Relaxed structures: P42/mnm ZnF2(110) on P21/c TaON(11-1)

2 cells of ZnF2(110) on 1 of TaON(11-1), with [001] along [101]; the film is strained by +4.7% and −4.4% in the plane and −0.8% along its normal. The learned potential PET-MAD placed the film on the substrate, for up to three pairs of terminations. DFT then relaxed up to 6 Å on each side of the interface, with the rest of the substrate held and the rest of the film rigid, and the same atoms of each slab alone.

The interface (48 F, 24 N, 24 O, 24 Ta and 24 Zn atoms), relaxed in r2SCAN+rVV10:
144
Lattice="6.5438 0 0 3.1038 6.3443 0 0 0 50.4" pbc="T T F"
O 4.089 2.143 6.632
N 1.186 1.317 6.929
N 5.754 4.385 6.974
O 5.665 0.135 7.388
Ta 5.869 2.36 7.398
Ta 4.271 5.789 7.642
O 2.901 4.214 7.681
Ta 7.475 5.063 7.945
Ta 2.66 2.187 7.977
N 3.007 0.143 8.411
N 7.354 3.153 8.649
O 4.774 2.341 8.997
O 3.967 6.031 9.573
N 7.826 5.365 9.962
N 2.562 2.02 10.147
Ta 5.969 6.264 10.452
Ta 7.719 3.397 10.693
O 5.7 4.272 10.662
Ta 4.399 2.723 10.919
O 6.407 1.862 11.005
Ta 9.214 6.247 11.192
N 3.019 4.136 11.447
N 4.255 0.787 11.675
O 1.554 0.071 12.006
O 7.421 3.72 12.679
N 4.733 3.007 13.013
N 9.066 6.002 13.244
Ta 2.867 3.895 13.501
O 2.597 1.918 13.731
Ta 4.587 1.079 13.774
Ta 1.284 0.357 13.976
O 6.378 5.863 14.019
Ta 6.108 3.886 14.25
N 6.453 1.779 14.507
N 4.242 4.774 14.737
O 8.098 4.061 15.071
O 4.317 1.366 15.744
N 1.629 0.652 16.078
N 5.963 3.648 16.308
Ta 6.307 1.541 16.565
Ta 4.587 5.069 16.839
O 9.141 5.908 16.796
Ta 7.828 4.348 17.041
O 3.274 3.509 17.084
Ta 3.004 1.532 17.315
N 6.453 5.769 17.572
N 7.683 2.42 17.802
O 4.994 1.707 18.136
O 4.317 5.356 18.809
N 8.174 4.641 19.139
N 2.857 1.294 19.369
Ta 6.311 5.529 19.624
O 6.022 3.562 19.839
Ta 1.48 2.712 19.901
Ta 4.712 2.009 20.111
O 6.718 1.16 20.153
Ta 3.009 5.514 20.374
N 3.329 3.407 20.663
N 4.59 0.067 20.856
O 4.993 5.703 21.204
O 7.697 3.063 21.856
N 5.081 2.303 22.195
N 2.869 5.278 22.428
Ta 3.198 3.2 22.771
Ta 4.937 0.36 22.908
O 2.928 1.215 22.897
O 6.71 5.193 23.241
Ta 4.717 5.986 23.155
Ta 6.485 3.124 23.426
N 6.743 1.056 23.739
N 4.635 4.059 23.981
O 1.822 3.336 24.238
F 4.588 0.631 24.908
F 2.047 0.09 25.141
F 6.328 2.792 25.668
Zn 6.621 0.803 25.844
Zn 8.245 3.819 26.139
Zn 4.794 4.158 26.05
F 3.383 2.658 26.344
F 3.094 5.247 26.269
F 6.669 5.075 26.508
Zn 3.386 0.707 26.57
F 5.178 0.919 27.413
F 1.556 0.993 27.392
F 8.186 3.798 28.128
F 4.885 4.013 28.073
F 6.474 5.969 29.224
Zn 6.529 4.029 29.335
Zn 5.021 0.839 29.393
Zn 1.678 0.887 29.387
F 3.349 2.049 29.386
Zn 3.277 3.994 29.37
F 3.214 5.935 29.392
F 6.585 2.099 29.5
F 4.904 4.031 30.658
F 8.176 4.031 30.658
F 1.716 0.858 31.355
F 4.988 0.858 31.355
Zn 3.352 0.859 32.65
Zn 6.624 0.859 32.65
F 3.29 2.797 32.648
F 6.561 2.797 32.648
Zn 4.904 4.031 32.65
Zn 8.175 4.031 32.65
F 3.245 5.266 32.652
F 6.517 5.266 32.652
F 1.717 0.859 33.944
F 4.988 0.859 33.944
F 4.904 4.03 34.641
F 8.176 4.03 34.641
Zn 1.716 0.859 35.935
Zn 4.988 0.859 35.935
F 3.329 2.094 35.937
F 6.601 2.094 35.937
Zn 3.268 4.032 35.935
Zn 6.54 4.032 35.935
F 3.206 5.969 35.934
F 6.478 5.969 35.934
F 4.904 4.031 37.23
F 8.176 4.031 37.23
F 1.716 0.858 37.926
F 4.988 0.858 37.926
Zn 3.353 0.859 39.158
Zn 6.625 0.859 39.158
F 3.288 2.79 39.203
F 6.56 2.79 39.203
F 3.245 5.273 39.194
F 6.517 5.273 39.194
Zn 4.902 4.032 39.254
Zn 8.174 4.032 39.254
F 1.717 0.853 40.461
F 4.989 0.853 40.461
F 4.904 4.041 41.225
F 8.175 4.041 41.225
Zn 1.724 0.861 42.398
Zn 4.995 0.861 42.398
F 3.321 2.037 42.601
F 6.593 2.037 42.601
F 3.23 6.031 42.623
F 6.502 6.031 42.623
Zn 3.278 4.033 42.683
Zn 6.55 4.033 42.683
F 4.913 4.027 43.769
F 8.185 4.027 43.769

The strained slab of P42/mnm ZnF2(110) alone (48 F and 24 Zn atoms), relaxed in r2SCAN+rVV10:
72
Lattice="6.5438 0 0 3.1038 6.3443 0 0 0 32" pbc="T T F"
F 1.727 0.841 6.532
F 4.999 0.845 6.532
Zn 3.363 0.856 7.608
Zn 6.634 0.856 7.608
F 3.314 2.852 7.668
F 6.586 2.852 7.668
F 3.238 5.207 7.706
F 6.51 5.207 7.705
Zn 4.912 4.027 7.907
Zn 8.184 4.026 7.906
F 1.72 0.869 9.069
F 4.992 0.87 9.069
F 4.908 4.017 9.833
F 8.18 4.017 9.834
Zn 1.719 0.856 11.038
Zn 4.991 0.855 11.038
F 3.334 2.096 11.095
F 6.605 2.096 11.095
Zn 3.272 4.025 11.139
Zn 6.543 4.025 11.139
F 3.21 5.955 11.082
F 6.481 5.955 11.082
F 4.907 4.026 12.366
F 8.179 4.026 12.366
F 1.719 0.854 13.063
F 4.991 0.854 13.063
Zn 3.355 0.855 14.358
Zn 6.627 0.855 14.358
F 3.293 2.792 14.356
F 6.564 2.792 14.356
Zn 4.906 4.027 14.357
Zn 8.178 4.027 14.357
F 3.248 5.261 14.36
F 6.52 5.261 14.36
F 1.72 0.854 15.652
F 4.991 0.854 15.652
F 4.907 4.026 16.349
F 8.179 4.026 16.349
Zn 1.718 0.855 17.643
Zn 4.99 0.855 17.643
F 3.332 2.089 17.645
F 6.604 2.089 17.645
Zn 3.271 4.027 17.643
Zn 6.543 4.027 17.643
F 3.208 5.964 17.642
F 6.48 5.964 17.642
F 4.907 4.026 18.937
F 8.179 4.026 18.937
F 1.719 0.854 19.634
F 4.991 0.854 19.634
Zn 3.356 0.854 20.866
Zn 6.628 0.854 20.866
F 3.291 2.785 20.911
F 6.563 2.785 20.911
F 3.248 5.269 20.902
F 6.52 5.269 20.902
Zn 4.905 4.028 20.961
Zn 8.177 4.028 20.961
F 1.72 0.848 22.169
F 4.992 0.848 22.169
F 4.906 4.036 22.933
F 8.178 4.036 22.933
Zn 1.726 0.857 24.106
Zn 4.998 0.857 24.106
F 3.324 2.032 24.309
F 6.596 2.032 24.309
F 3.233 6.027 24.331
F 6.505 6.027 24.331
Zn 3.281 4.029 24.391
Zn 6.553 4.029 24.391
F 4.916 4.022 25.477
F 8.188 4.022 25.477
